Relaxed structures from a DFT study of one Fe atom on free-standing graphene with a six-atom hole (one ring) whose 6 rim atoms are replaced by N

They can include metastable forms and reference structures, such as a clean host or a free molecule. Learned potentials proposed many of the starting structures, and made any amorphous part.

A slab (C60FeN6, net moment 1 μB), relaxed in r2SCAN+rVV10:
67
Lattice="14.7285 0 0 -7.3642 12.7552 0 0 0 14" pbc="T T F"
C 3.611 0.739 7.001
C 6.12 0.708 7
C 8.591 0.706 7
C 11.073 0.717 7
N 2.45 1.415 7.002
C 4.88 1.412 7
C 7.353 1.416 7
C 9.828 1.408 7
N 12.285 1.377 7
N -0.004 2.81 7
C 2.448 2.758 7.001
C 4.894 2.829 7
C 7.359 2.834 6.999
C 9.826 2.826 6.999
C 12.293 2.756 6.998
C -1.177 3.491 6.998
C 1.164 3.486 7
C 3.66 3.527 7.001
C 6.129 3.544 7
C 8.595 3.541 6.999
C 11.072 3.513 6.999
C -1.224 4.929 6.999
C 1.218 4.926 7
C 11.056 4.944 6.999
C 3.674 4.953 7
C 6.133 4.964 7
C 8.591 4.965 7
C -0.003 5.648 7
C -2.453 5.655 6.999
C 2.447 5.657 7
C 4.902 5.673 7
C 7.362 5.679 7
C 9.82 5.671 7
C -2.46 7.083 7
C -0.001 7.077 7
C 2.458 7.084 7
C 4.911 7.101 6.999
C 7.361 7.108 7
C 9.811 7.101 7
C -3.691 7.805 7
C -1.233 7.791 7
C 1.225 7.791 7
C 3.69 7.81 6.999
C 6.137 7.827 6.999
C 8.58 7.831 7
C -3.705 9.229 7.001
C -1.234 9.212 7
C 1.232 9.215 6.999
C 3.708 9.242 6.999
C 6.184 9.263 6.998
C 8.526 9.275 7
C -2.472 9.928 7
C -0.006 9.921 6.999
C 2.46 9.928 6.999
N 7.354 9.95 6.999
C -4.92 10 7.001
C 4.925 9.994 6.999
N -4.914 11.344 7.002
C -2.484 11.345 7
C -0.01 11.34 7
C 2.465 11.346 7
N 4.919 11.375 7
C -3.754 12.019 7.001
C -1.246 12.048 7
C 1.225 12.05 7
C 3.708 12.036 7.001
Fe 6.454 12.746 6.999
